Relaxed point defects in In2GeSe4 (C2/m)

Each is one defect in a periodic cell, named by the atoms that it adds and removes. Nearby atoms may have rearranged, and its site needn't be the most stable one. Unless it was free, the lattice is the bulk crystal's, which may come from another functional.

Cl in place of one Se atom (ClGe8In16Se31, charge +1), relaxed in r2SCAN+rVV10:
56
Lattice="2.8281 7.9862 -6.1692 2.8281 -7.9862 -6.1692 -11.341 0 -6.1151" pbc="T T T"
Cl -5.194 -0.001 -15.602
In -4.411 -2.059 -13.962
In -4.408 2.057 -13.961
Se -6.569 -1.991 -12.381
Se 0.529 0.001 -12.402
Se -6.573 1.998 -12.387
Se -6.553 -6.04 -12.347
Ge -1.389 -1.99 -12.302
Ge -1.394 1.985 -12.297
Se -6.554 6.039 -12.346
Se -3.378 -4.012 -12.199
Se -3.412 0.005 -12.239
Se -3.379 4.02 -12.197
In -5.504 -3.994 -10.529
In 1.606 -1.992 -10.538
In -5.503 0.008 -10.528
In 1.604 2.002 -10.535
In -5.512 4 -10.533
Se -0.968 -5.986 -9.601
Se -0.973 -2.004 -9.582
Se -0.977 2 -9.585
Se -0.972 5.981 -9.6
Se -8.065 -4.035 -9.527
Se -8.063 -0.005 -9.544
Se -8.074 4.035 -9.527
Se -4.766 -6.03 -8.9
Se 2.376 -3.985 -8.888
Se -4.715 -2.002 -8.9
Se 2.375 0.005 -8.897
Se -4.717 2.016 -8.897
Se 2.373 4.003 -8.89
Se -4.769 6.041 -8.903
In -0.201 -4.006 -7.929
In -7.279 -2.003 -7.901
In -0.202 0.001 -7.947
In -7.282 2.003 -7.907
In -0.205 4.005 -7.932
Se -2.294 -4.007 -6.234
Ge -4.223 -2.001 -6.176
Se -2.257 0 -6.216
Ge 2.806 0.003 -6.164
Ge -4.222 2 -6.176
Se -2.297 4.009 -6.238
Ge 2.795 4.003 -6.154
Se 0.855 -5.977 -6.085
Ge 2.796 -3.996 -6.145
Se 0.867 -2.004 -6.074
Se -6.14 0.004 -6.11
Se 0.865 2.016 -6.072
Se 0.851 5.988 -6.092
In -8.221 0.006 -4.468
In -1.226 -2.02 -4.382
In -1.223 2.032 -4.378
Se -0.455 0.007 -2.711
In -3.064 0 -1.789
Ge -0.037 0.004 -0.133

Cl in place of one Se atom (ClGe8In16Se31, charge -1), relaxed in r2SCAN+rVV10:
56
Lattice="2.8281 7.9862 -6.1692 2.8281 -7.9862 -6.1692 -11.341 0 -6.1151" pbc="T T T"
Ge -5.715 0.006 -18.371
In -2.77 0 -16.692
Se -5.372 -0.005 -15.661
In -4.434 -1.985 -14.08
In -4.435 1.977 -14.079
Ge -1.412 -1.954 -12.444
Se 0.531 -0.002 -12.439
Ge -1.412 1.948 -12.446
Se -6.53 -6.036 -12.331
Se -3.357 -4.014 -12.303
Se -6.574 -2.007 -12.316
Se -3.364 0 -12.285
Se -6.574 2.001 -12.314
Se -3.357 4.012 -12.298
Se -6.532 6.029 -12.335
Ge -8.503 -3.938 -12.219
Ge -8.493 0.006 -12.155
Ge -8.5 3.949 -12.221
In -5.503 -4.013 -10.55
In 1.632 -1.983 -10.507
In -5.496 -0.001 -10.511
In 1.63 1.989 -10.509
In -5.506 4.016 -10.55
Se -0.957 -5.986 -9.605
Se -0.942 -1.998 -9.616
Se -0.942 1.99 -9.617
Se -0.955 5.979 -9.605
Se -8.162 -4.041 -9.54
Se -8.162 4.031 -9.54
Se -8.148 -0.007 -9.436
Se -4.609 -6.014 -8.97
Se -4.607 6.018 -8.971
Se 2.388 -4.001 -8.917
Se -4.647 -2.02 -8.917
Se 2.375 0.005 -8.861
Se -4.65 2.024 -8.918
Se 2.387 4.011 -8.917
In -0.178 -3.993 -7.981
In -7.291 -2.083 -7.957
In -0.19 -0.001 -7.959
In -7.295 2.072 -7.958
In -0.18 3.988 -7.982
Se -2.297 -3.988 -6.274
Ge -4.172 -2.167 -6.262
Se -2.224 -0.004 -6.251
Ge -4.175 2.162 -6.267
Se -2.298 3.981 -6.274
Se 0.826 -5.984 -6.09
Se 0.894 -2.016 -6.079
Cl -6.231 0.001 -6.077
Se 0.891 2.021 -6.079
Se 0.825 5.989 -6.092
In -1.211 -1.972 -4.383
In -1.213 1.98 -4.384
Se -0.455 0.006 -2.72
In -3.024 0 -1.797

Cl in place of one Se atom (ClGe8In16Se31, charge +1), relaxed in HSE06:
56
Lattice="2.8281 7.9862 -6.1692 2.8281 -7.9862 -6.1692 -11.341 0 -6.1151" pbc="T T T"
Cl -5.185 -0.001 -15.589
In -4.424 -2.058 -13.955
In -4.421 2.056 -13.953
Se -6.566 -1.996 -12.369
Se 0.54 0.001 -12.398
Se -6.567 2.002 -12.371
Se -6.547 -6.049 -12.342
Ge -1.384 -1.986 -12.302
Ge -1.385 1.982 -12.299
Se -6.549 6.049 -12.348
Se -3.387 -4.011 -12.204
Se -3.424 0.005 -12.236
Se -3.388 4.017 -12.202
In -5.494 -3.994 -10.522
In 1.625 -1.993 -10.529
In -5.494 0.006 -10.52
In 1.623 2.007 -10.53
In -5.502 4.005 -10.527
Se -0.941 -5.99 -9.608
Se -0.944 -2.008 -9.593
Se -0.946 2 -9.592
Se -0.943 5.984 -9.608
Se -8.043 -4.035 -9.528
Se -8.042 -0.004 -9.545
Se -8.049 4.03 -9.524
Se -4.798 -6.034 -8.904
Se 2.359 -3.98 -8.883
Se -4.738 -2.001 -8.891
Se 2.343 0.01 -8.889
Se -4.743 2.019 -8.892
Se 2.358 3.998 -8.883
Se -4.804 6.047 -8.904
In -0.215 -0.002 -7.955
In -0.209 -4.008 -7.94
In -7.292 -2.004 -7.904
In -7.296 2.002 -7.905
In -0.212 4.008 -7.941
Se -2.285 -4.009 -6.237
Ge -4.223 -2 -6.179
Se -2.245 0.001 -6.207
Ge 2.81 0.002 -6.159
Ge -4.223 2 -6.18
Se -2.289 4.012 -6.238
Se 0.84 -5.971 -6.099
Ge 2.791 -3.995 -6.14
Se 0.867 -2.008 -6.079
Se -6.136 0.003 -6.119
Se 0.864 2.017 -6.083
Ge 2.791 4.002 -6.146
Se 0.836 5.981 -6.101
In -8.205 0.004 -4.476
In -1.212 -2.029 -4.383
In -1.209 2.042 -4.38
Se -0.48 0.008 -2.711
In -3.078 -0.002 -1.798
Ge -0.049 0.004 -0.141

Cl in place of one Se atom (ClGe8In16Se31, atomic moments summing to 0.7 μB), relaxed in HSE06:
56
Lattice="2.8281 7.9862 -6.1692 2.8281 -7.9862 -6.1692 -11.341 0 -6.1151" pbc="T T T"
Cl -5.191 -0.001 -15.575
In -4.417 -2.063 -13.958
In -4.414 2.062 -13.954
Se -6.56 -1.996 -12.374
Se 0.522 0.001 -12.371
Se -6.562 2 -12.374
Se -6.546 6.046 -12.352
Se -6.544 -6.05 -12.347
Ge -1.374 -1.988 -12.282
Se -3.419 0.004 -12.252
Ge -1.375 1.99 -12.281
Se -3.387 -4.015 -12.204
Se -3.388 4.023 -12.203
In -5.495 -3.994 -10.523
In 1.615 -1.988 -10.529
In -5.494 0.005 -10.524
In 1.615 2.007 -10.529
In -5.502 4.004 -10.527
Se -1.004 -5.986 -9.584
Se -0.987 -2.002 -9.571
Se -0.987 1.997 -9.571
Se -1.004 5.981 -9.583
Se -8.041 -4.039 -9.532
Se -8.04 -0.005 -9.547
Se -8.047 4.032 -9.528
Se -4.792 -6.039 -8.904
Se 2.398 -3.978 -8.901
Se -4.736 -2.002 -8.896
Se 2.392 0.01 -8.909
Se -4.739 2.017 -8.898
Se 2.399 3.998 -8.9
Se -4.797 6.05 -8.906
In -0.207 -4.006 -7.944
In -7.285 -2.008 -7.905
In -0.207 -0.001 -7.95
In -7.287 2.003 -7.907
In -0.207 4.004 -7.944
Se -2.296 -4.009 -6.208
Ge 2.783 -3.999 -6.175
Se -2.268 -0.001 -6.185
Ge 2.796 0.002 -6.18
Se -2.299 4.01 -6.209
Ge 2.783 4.003 -6.178
Se 0.855 -5.974 -6.118
Ge -4.208 -1.995 -6.146
Se 0.877 -2.005 -6.1
Se -6.14 0.004 -6.121
Ge -4.209 1.999 -6.147
Se 0.875 2.016 -6.101
Se 0.853 5.984 -6.12
In -8.212 0.004 -4.474
In -1.224 -2.022 -4.373
In -1.224 2.039 -4.374
Se -0.433 0.009 -2.73
In -3.076 -0.001 -1.802
Ge -0.058 0.002 -0.162

Br in place of one Se atom (BrGe8In16Se31, charge +1), relaxed in r2SCAN+rVV10:
56
Lattice="2.8281 7.9862 -6.1692 2.8281 -7.9862 -6.1692 -11.341 0 -6.1151" pbc="T T T"
Br -5.361 -0.003 -15.633
In -4.41 -2.094 -13.936
In -4.404 2.092 -13.933
Se -6.548 -6.036 -12.353
Se -6.567 -1.999 -12.36
Se 0.533 0 -12.402
Se -6.57 2.006 -12.366
Se -6.549 6.035 -12.353
Ge -1.389 -1.985 -12.297
Ge -1.393 1.979 -12.288
Se -3.373 -4.018 -12.184
Se -3.409 0.007 -12.228
Se -3.374 4.024 -12.182
In -5.506 -3.996 -10.52
In 1.611 -1.992 -10.544
In -5.496 0.007 -10.516
In 1.61 2.002 -10.542
In -5.515 4.003 -10.526
Se -0.965 -5.986 -9.601
Se -0.969 -2.008 -9.588
Se -0.971 2.003 -9.587
Se -0.968 5.982 -9.602
Se -8.064 -4.021 -9.519
Se -8.057 -0.005 -9.543
Se -8.073 4.021 -9.519
Se -4.772 -6.032 -8.896
Se 2.381 -3.984 -8.891
Se -4.708 -2.005 -8.891
Se 2.352 0.005 -8.892
Se -4.71 2.02 -8.89
Se 2.379 4.001 -8.892
Se -4.779 6.043 -8.898
In -0.21 -0.002 -7.951
In -0.194 -4.008 -7.933
In -7.273 -1.996 -7.9
In -7.276 1.997 -7.904
In -0.197 4.009 -7.934
Se -2.286 -4.007 -6.237
Ge -4.216 -1.997 -6.177
Se -2.264 0 -6.226
Ge 2.804 0.003 -6.159
Ge -4.215 1.997 -6.177
Se -2.29 4.009 -6.241
Ge 2.799 4.002 -6.156
Se 0.861 -5.985 -6.096
Ge 2.801 -3.997 -6.146
Se 0.872 -2.004 -6.079
Se -6.135 0.005 -6.106
Se 0.868 2.016 -6.08
Se 0.858 5.995 -6.1
In -8.217 0.006 -4.471
In -1.224 -2.025 -4.393
In -1.222 2.038 -4.389
Se -0.452 0.007 -2.748
In -3.056 0 -1.796
Ge -0.022 0.005 -0.17

Br in place of one Se atom (BrGe8In16Se31, charge -1), relaxed in r2SCAN+rVV10:
56
Lattice="2.8281 7.9862 -6.1692 2.8281 -7.9862 -6.1692 -11.341 0 -6.1151" pbc="T T T"
In -2.826 0.002 -16.664
Se -5.388 -0.005 -15.647
In -4.452 -1.987 -14.054
In -4.452 1.98 -14.053
Ge -1.414 -1.96 -12.433
Se 0.543 -0.003 -12.44
Ge -1.413 1.953 -12.434
Se -6.556 -6.022 -12.332
Se -3.34 -4.005 -12.303
Se -6.589 -2.005 -12.299
Se -3.353 0.001 -12.281
Ge 5.612 0.006 -12.27
Se -6.588 2 -12.298
Se -3.341 4.003 -12.299
Se -6.559 6.018 -12.334
Ge -8.504 -3.968 -12.232
Ge -8.5 0.005 -12.152
Ge -8.503 3.979 -12.237
In -5.506 -4.018 -10.567
In -5.51 4.023 -10.567
In 1.633 -1.974 -10.52
In -5.489 0 -10.514
In 1.632 1.978 -10.521
Se -0.944 -5.977 -9.619
Se -0.935 -1.992 -9.614
Se -0.935 1.982 -9.615
Se -0.943 5.968 -9.619
Se -8.162 -4.058 -9.543
Se -8.165 4.049 -9.546
Se -8.129 -0.007 -9.436
Se -4.646 -6.01 -8.954
Se -4.645 6.018 -8.956
Se 2.382 -3.997 -8.921
Se -4.654 -2.028 -8.929
Se 2.375 0.005 -8.865
Se -4.657 2.033 -8.929
Se 2.381 4.005 -8.921
In -0.176 -3.989 -7.986
In -7.297 -2.105 -7.96
In -7.302 2.096 -7.963
In -0.177 3.983 -7.987
In -0.186 -0.003 -7.944
Se -2.272 -4.013 -6.277
Ge -4.146 -2.183 -6.27
Se -2.233 -0.005 -6.255
Ge -4.149 2.175 -6.274
Se -2.273 4.007 -6.278
Se 0.839 -5.989 -6.099
Se 0.89 -2.013 -6.081
Se 0.887 2.017 -6.084
Se 0.838 5.994 -6.099
Br -6.141 0.001 -6.006
In -1.2 -1.976 -4.389
In -1.203 1.983 -4.392
Se -0.459 0.007 -2.722
In -3.032 -0.002 -1.811

Br in place of one Se atom (BrGe8In16Se31, charge +1), relaxed in HSE06:
56
Lattice="2.8281 7.9862 -6.1692 2.8281 -7.9862 -6.1692 -11.341 0 -6.1151" pbc="T T T"
Br -5.349 -0.001 -15.624
In -4.42 -2.092 -13.932
In -4.415 2.09 -13.927
Se 0.542 0.001 -12.4
Se -6.566 2.009 -12.352
Se -6.544 6.044 -12.352
Se -6.542 -6.044 -12.348
Se -6.563 -2.002 -12.35
Ge -1.382 -1.981 -12.294
Ge -1.385 1.976 -12.289
Se -3.38 -4.014 -12.188
Se -3.417 0.005 -12.227
Se -3.381 4.021 -12.185
In -5.498 -3.995 -10.515
In 1.628 -1.993 -10.536
In -5.485 0.007 -10.511
In 1.628 2.006 -10.536
In -5.506 4.007 -10.521
Se -0.939 -5.991 -9.609
Se -0.945 -2.013 -9.597
Se -0.946 2.006 -9.596
Se -0.942 5.986 -9.609
Se -8.044 -4.024 -9.522
Se -8.034 -0.004 -9.544
Se -8.051 4.017 -9.519
Se -4.804 -6.037 -8.899
Se 2.363 -3.979 -8.884
Se -4.731 -2.004 -8.885
Se 2.329 0.009 -8.886
Se -4.735 2.022 -8.885
Se 2.363 3.996 -8.885
Se -4.809 6.05 -8.9
In -0.223 -0.002 -7.965
In -0.203 -4.012 -7.942
In -7.287 -2.001 -7.903
In -7.29 1.998 -7.905
In -0.205 4.012 -7.944
Se -2.278 -4.007 -6.238
Ge -4.215 -1.996 -6.183
Se -2.25 0.001 -6.22
Ge 2.806 0.003 -6.154
Ge -4.216 1.996 -6.183
Se -2.282 4.011 -6.241
Se 0.847 -5.979 -6.105
Ge 2.795 -3.993 -6.141
Se 0.87 -2.006 -6.084
Se -6.134 0.003 -6.115
Se 0.865 2.016 -6.087
Ge 2.794 3.999 -6.148
Se 0.844 5.989 -6.107
In -8.205 0.005 -4.478
In -1.21 -2.033 -4.39
In -1.208 2.046 -4.386
Se -0.475 0.008 -2.743
In -3.07 -0.002 -1.802
Ge -0.031 0.004 -0.171

Br in place of one Se atom (BrGe8In16Se31, atomic moments summing to 0.6 μB), relaxed in HSE06:
56
Lattice="2.8281 7.9862 -6.1692 2.8281 -7.9862 -6.1692 -11.341 0 -6.1151" pbc="T T T"
Br -5.372 -0.004 -15.599
In -4.404 -2.095 -13.916
In -4.403 2.084 -13.914
Se 0.531 -0.002 -12.37
Se -6.539 -6.052 -12.345
Se -6.556 -2.006 -12.342
Ge -1.353 -1.985 -12.264
Se -6.56 2.01 -12.341
Ge -1.36 1.974 -12.262
Se -6.541 6.047 -12.348
Se -3.377 -4.018 -12.188
Se -3.411 0.004 -12.235
Se -3.381 4.022 -12.189
In -5.5 -3.992 -10.516
In 1.622 -1.994 -10.519
In -5.484 0.003 -10.517
In 1.618 2.006 -10.521
In -5.508 4.001 -10.517
Se -0.999 -5.989 -9.579
Se -0.991 -2.01 -9.566
Se -0.995 2.002 -9.566
Se -1.001 5.98 -9.578
Se -8.035 -4.035 -9.516
Se -8.027 -0.003 -9.543
Se -8.043 4.026 -9.512
Se -4.805 -6.04 -8.903
Se 2.417 -3.98 -8.898
Se -4.73 -2.002 -8.885
Se 2.377 0.007 -8.902
Se -4.732 2.013 -8.886
Se 2.413 3.998 -8.898
Se -4.807 6.051 -8.904
In -0.21 -0.001 -7.959
In -0.192 -4.01 -7.944
In -7.28 -2.005 -7.902
In -7.28 2.001 -7.902
In -0.197 4.007 -7.943
Se -2.282 -4.012 -6.207
Ge 2.78 -3.998 -6.168
Se -2.26 0 -6.191
Ge 2.792 0.003 -6.171
Se -2.287 4.009 -6.209
Ge 2.776 4 -6.175
Se 0.857 -5.977 -6.12
Ge -4.194 -1.994 -6.146
Se 0.882 -2.002 -6.099
Se -6.127 0.003 -6.122
Ge -4.191 1.988 -6.147
Se 0.879 2.009 -6.097
Se 0.853 5.987 -6.124
In -8.203 0.004 -4.484
In -1.221 -2.034 -4.378
In -1.219 2.045 -4.372
Se -0.421 0.005 -2.762
In -3.068 -0.001 -1.806
Ge -0.049 0.004 -0.202

Al in place of one Ge atom (AlGe7In16Se32, atomic moments summing to 0.6 μB), relaxed in r2SCAN+rVV10:
56
Lattice="2.8281 7.9862 -6.1692 2.8281 -7.9862 -6.1692 -11.341 0 -6.1151" pbc="T T T"
In -2.658 0.001 -16.735
Se -5.293 -0.008 -15.832
In -4.509 -1.997 -14.136
In -4.513 1.985 -14.143
Se -6.661 -6.117 -12.411
Se -6.558 -2.027 -12.389
Se 0.471 -0.003 -12.406
Se -6.554 2.023 -12.394
Se -6.656 6.11 -12.409
Ge -8.505 -3.996 -12.268
Ge -1.482 -1.986 -12.303
Ge -8.508 -0.001 -12.274
Se -3.432 0 -12.272
Ge -1.487 1.99 -12.306
Ge -8.506 3.994 -12.275
Se -3.434 -4.045 -12.237
Se -3.43 4.046 -12.236
In 1.603 -1.973 -10.585
In 1.599 1.971 -10.583
In -5.478 -3.961 -10.502
In -5.477 0.007 -10.515
In -5.48 3.969 -10.505
Se -0.931 -5.989 -9.555
Se -8.048 -3.952 -9.559
Se -0.974 -1.994 -9.573
Se -8.031 -0.005 -9.558
Se -0.977 1.98 -9.575
Se -8.049 3.948 -9.562
Se -0.93 5.979 -9.556
Se -4.752 -5.988 -8.883
Se 2.373 -3.949 -8.879
Se -4.696 -1.982 -8.863
Se 2.341 0.001 -8.881
Se -4.695 1.993 -8.863
Se 2.373 3.955 -8.881
Se -4.748 5.995 -8.885
In -0.191 -3.972 -7.924
In -7.28 -1.969 -7.853
In -0.208 -0.005 -7.922
In -7.281 1.969 -7.855
In -0.192 3.961 -7.928
Se -2.249 -4.042 -6.206
Se -2.245 -0.001 -6.165
Se -2.243 4.038 -6.204
Ge -4.209 -1.992 -6.138
Ge -4.206 1.985 -6.138
Se 0.968 -6.105 -6.043
Se 0.882 -2.021 -6.045
Se -6.147 0.004 -6.031
Se 0.884 2.023 -6.045
Se 0.973 6.108 -6.045
In -1.178 -2.003 -4.314
In -1.176 2.005 -4.312
Se -0.403 0 -2.611
In -3.036 -0.003 -1.719
Al 0.003 0.001 -0.01

Al in place of one Ge atom (AlGe15In32Se64, charge +1), relaxed in r2SCAN+rVV10:
112
Lattice="-11.341 -7.9862 -6.1151 11.341 -7.9862 6.1151 -5.6562 -7.9862 12.3385" pbc="T T T"
In -8.304 -7.988 -4.375
Se -7.557 -9.991 -2.736
Se -7.559 -5.986 -2.736
In -10.131 -9.986 -1.764
Al -0.004 -15.972 0.008
Se -5.054 -12.018 -0.028
Ge -0.002 -11.98 0.007
Ge -7.087 -9.979 0.032
Se -5.093 -7.985 -0.042
Ge -0.002 -7.986 0.005
Ge 0 -3.992 0.006
Se -1.844 -14.123 0.129
Ge -7.087 -13.981 0.054
Se -9.045 -11.962 0.118
Se -1.954 -10.006 0.091
Se -9.055 -7.986 0.071
Se -1.954 -5.97 0.091
Se -1.845 -1.852 0.129
In -4.031 -13.992 1.792
In -11.149 -11.986 1.821
In 3.004 -11.943 1.782
In -4.06 -9.988 1.793
In 3.019 -7.988 1.779
In -4.06 -5.986 1.793
In 3.007 -4.033 1.783
Se 0.436 -15.973 2.647
Se 0.433 -11.96 2.746
Se 0.436 -4.01 2.746
Se -6.633 -13.978 2.779
Se -6.642 -9.977 2.773
Se 0.454 -7.984 2.754
Se -3.272 -11.98 3.434
Se 3.83 -9.977 3.411
Se -3.271 -7.987 3.424
Se 3.831 -6.001 3.411
Se -3.271 -3.995 3.434
Se -3.26 -15.974 3.451
Se -10.369 -13.981 3.453
Se -10.362 -9.98 3.459
In 1.208 -13.972 4.35
In -5.846 -15.971 4.411
In -12.971 -13.989 4.441
In -5.856 -11.984 4.412
In 1.249 -9.977 4.398
In -5.85 -7.985 4.421
In 1.25 -5.993 4.398
Se -0.862 -17.959 6.083
Se -7.959 -15.971 6.105
Se -0.861 -13.982 6.083
Ge 4.254 -13.975 6.148
Se -7.959 -11.96 6.116
Se 6.287 -11.936 6.086
Se -0.851 -9.984 6.092
Se 6.22 -7.984 6.092
Se -0.852 -5.984 6.091
Ge -2.831 -19.965 6.174
Ge -2.843 -15.973 6.182
Ge -9.913 -13.981 6.178
Ge -2.831 -11.979 6.174
Se 2.296 -11.999 6.232
Ge -9.914 -9.984 6.199
Ge 4.253 -9.977 6.169
Ge -2.82 -7.985 6.168
Se 2.296 -7.988 6.243
Se -4.811 -17.975 6.256
Se -11.883 -15.975 6.255
Se -4.812 -13.974 6.256
Se -11.949 -12.023 6.262
Se -4.802 -9.976 6.264
Se -4.801 -6 6.264
In 0.189 -15.974 7.926
In 0.193 -11.975 7.935
In 7.309 -9.969 7.907
In 0.183 -7.988 7.937
In -6.911 -17.965 7.951
In -6.91 -13.982 7.951
In -6.868 -9.986 8
Se -2.392 -19.963 8.914
Se -9.492 -17.958 8.937
Se -2.39 -15.971 8.924
Se -9.49 -13.981 8.938
Se 4.7 -13.978 8.888
Se -2.391 -11.979 8.914
Se 4.708 -9.977 8.895
Se -2.403 -7.984 8.897
Se -6.097 -19.949 9.603
Se -6.114 -15.974 9.593
Se 0.98 -13.982 9.574
Se -6.093 -11.998 9.603
Se 0.972 -9.981 9.568
Se -6.098 -7.985 9.702
In 5.486 -11.972 10.527
In -8.667 -19.925 10.566
In -1.602 -17.973 10.555
In -8.678 -15.97 10.57
In -1.602 -13.969 10.555
In -8.664 -12.015 10.567
In -1.631 -9.967 10.556
Se -3.819 -22.106 12.219
Se 3.382 -11.996 12.23
Se -3.82 -9.836 12.218
Se -3.707 -17.99 12.258
Se 3.393 -15.972 12.276
Se -3.708 -13.952 12.257
Ge 1.428 -13.98 12.315
Ge 1.427 -9.978 12.293
Se -0.57 -15.974 12.389
Se -0.608 -11.94 12.375
In 4.471 -13.973 14.113
Se 1.898 -17.974 15.082
Se 1.896 -13.967 15.083
In 2.641 -15.97 16.722

Al in place of one Ge atom (AlGe7In16Se32, charge +1), relaxed in HSE06:
56
Lattice="2.8281 7.9862 -6.1692 2.8281 -7.9862 -6.1692 -11.341 0 -6.1151" pbc="T T T"
Al -5.671 0 -18.436
In -2.629 0.006 -16.715
Se -5.241 -0.001 -15.832
In -4.52 -2.005 -14.127
In -4.518 2.002 -14.126
Se -6.658 -6.159 -12.383
Se -6.561 -2.033 -12.386
Se 0.48 -0.002 -12.407
Se -6.561 2.032 -12.385
Se -6.662 6.16 -12.385
Se -3.468 -4.076 -12.251
Ge -8.495 -3.99 -12.269
Ge -1.435 -1.98 -12.343
Ge -8.499 0 -12.28
Se -3.46 0 -12.305
Ge -1.432 1.979 -12.344
Ge -8.492 3.99 -12.274
Se -3.469 4.082 -12.249
In 1.642 -1.974 -10.57
In 1.642 1.973 -10.57
In -5.451 -3.936 -10.478
In -5.439 0.004 -10.499
In -5.452 3.945 -10.477
Se -0.871 -5.998 -9.57
Se -8.015 -3.954 -9.561
Se -0.946 -1.988 -9.592
Se -7.985 -0.002 -9.563
Se -0.947 1.975 -9.592
Se -8.015 3.948 -9.564
Se -0.873 5.983 -9.57
Se -4.776 -5.983 -8.875
Se 2.362 -3.947 -8.875
Se -4.705 -1.973 -8.855
Se 2.324 0.001 -8.875
Se -4.706 1.985 -8.854
Se 2.362 3.952 -8.878
Se -4.778 5.997 -8.876
In -0.2 -3.945 -7.958
In -0.201 3.934 -7.958
In -7.295 -1.968 -7.863
In -0.227 -0.005 -7.945
In -7.295 1.968 -7.864
Se -2.206 -4.089 -6.204
Se -2.206 4.081 -6.203
Se 0.993 -6.162 -6.058
Ge -4.206 -1.982 -6.11
Se 0.884 -2.036 -6.059
Se -2.214 -0.002 -6.148
Ge -4.203 1.981 -6.11
Se 0.886 2.036 -6.059
Se 0.989 6.161 -6.062
Se -6.151 0.001 -6.046
In -1.132 -2 -4.299
In -1.129 2.002 -4.3
Se -0.414 0.001 -2.602
In -3.033 -0.006 -1.728

Al in place of one Ge atom (AlGe7In16Se32, atomic moments summing to 0.6 μB), relaxed in HSE06:
56
Lattice="2.8281 7.9862 -6.1692 2.8281 -7.9862 -6.1692 -11.341 0 -6.1151" pbc="T T T"
In -2.664 0.001 -16.732
Se -5.289 -0.007 -15.829
In -4.522 1.982 -14.153
In -4.519 -1.995 -14.147
Se -6.654 -6.117 -12.412
Se -6.546 -2.029 -12.387
Se 0.48 -0.003 -12.412
Se -6.542 2.025 -12.387
Se -6.646 6.109 -12.412
Ge -8.507 -4.002 -12.271
Ge -1.476 -1.985 -12.309
Ge -8.509 -0.001 -12.275
Se -3.439 0 -12.269
Ge -1.479 1.988 -12.312
Ge -8.508 4 -12.276
Se -3.448 -4.047 -12.235
Se -3.442 4.049 -12.234
In 1.614 -1.973 -10.58
In 1.61 1.973 -10.58
In -5.467 -3.959 -10.488
In -5.464 0.005 -10.504
In -5.466 3.97 -10.491
Se -0.909 -5.998 -9.563
Se -8.03 -3.954 -9.566
Se -0.958 -1.996 -9.582
Se -8.01 -0.004 -9.559
Se -0.959 1.983 -9.583
Se -8.029 3.944 -9.569
Se -0.907 5.984 -9.563
Se -4.774 -5.992 -8.878
Se 2.352 -3.946 -8.873
Se -4.715 -1.979 -8.856
Se 2.326 0.003 -8.879
Se -4.716 1.991 -8.857
Se 2.352 3.952 -8.877
Se -4.769 6.002 -8.879
In -0.204 -3.974 -7.939
In -7.291 -1.975 -7.859
In -0.219 -0.005 -7.936
In -7.293 1.972 -7.858
In -0.205 3.962 -7.941
Se -2.236 -4.044 -6.204
Se -2.235 0 -6.163
Se -2.231 4.041 -6.202
Ge -4.212 -1.99 -6.132
Se 0.871 -2.023 -6.05
Ge -4.211 1.984 -6.133
Se 0.874 2.024 -6.05
Se 0.959 -6.107 -6.038
Se -6.158 0.002 -6.025
Se 0.967 6.111 -6.037
In -1.166 -1.998 -4.302
In -1.165 2.004 -4.302
Se -0.412 0.003 -2.619
In -3.031 -0.004 -1.72
Al 0.003 0 -0.01

Al in place of one Ge atom (AlGe7In16Se32, charge -1), relaxed in HSE06:
56
Lattice="2.8281 7.9862 -6.1692 2.8281 -7.9862 -6.1692 -11.341 0 -6.1151" pbc="T T T"
In -2.679 -0.001 -16.753
Se -5.311 -0.005 -15.836
In -4.495 -1.987 -14.162
In -4.5 1.978 -14.167
Se -6.646 -6.082 -12.447
Se -6.544 -2.022 -12.411
Se 0.472 -0.003 -12.435
Se -6.539 2.017 -12.412
Se -6.631 6.07 -12.443
Ge -8.51 -3.992 -12.282
Ge -1.482 -1.981 -12.293
Ge -8.509 0 -12.281
Se -3.43 0.001 -12.262
Ge -1.488 1.987 -12.297
Ge -8.504 3.992 -12.281
Al -8.512 7.986 -12.282
Se -3.436 -4.021 -12.247
Se -3.427 4.022 -12.243
In 1.599 -1.972 -10.594
In 1.591 1.976 -10.592
In -5.482 -3.987 -10.521
In -5.48 0.004 -10.521
In -5.476 3.991 -10.52
Se -0.932 -5.998 -9.558
Se -8.03 -3.955 -9.575
Se -0.963 -1.994 -9.575
Se -8.019 -0.006 -9.563
Se -0.967 1.987 -9.578
Se -8.026 3.948 -9.579
Se -0.926 5.992 -9.559
Se -4.751 -5.993 -8.895
Se 2.344 -3.947 -8.872
Se -4.713 -1.987 -8.879
Se 2.333 0.004 -8.887
Se -4.713 1.994 -8.877
Se 2.345 3.953 -8.877
Se -4.74 5.998 -8.897
In -0.205 -3.993 -7.93
In -7.274 -1.978 -7.86
In -0.203 -0.001 -7.929
In -7.278 1.973 -7.857
In -0.202 3.985 -7.933
Se -2.254 -4.021 -6.208
Ge -4.199 -1.987 -6.163
Se -2.251 -0.002 -6.189
Ge -4.2 1.981 -6.165
Se -2.244 4.022 -6.205
Se 0.946 -6.07 -6.012
Se 0.858 -2.015 -6.042
Se -6.149 0.004 -6.02
Se 0.864 2.021 -6.04
Se 0.962 6.08 -6.008
In -1.181 -1.983 -4.289
In -1.181 1.987 -4.291
Se -0.377 0.003 -2.616
In -3.004 -0.001 -1.702
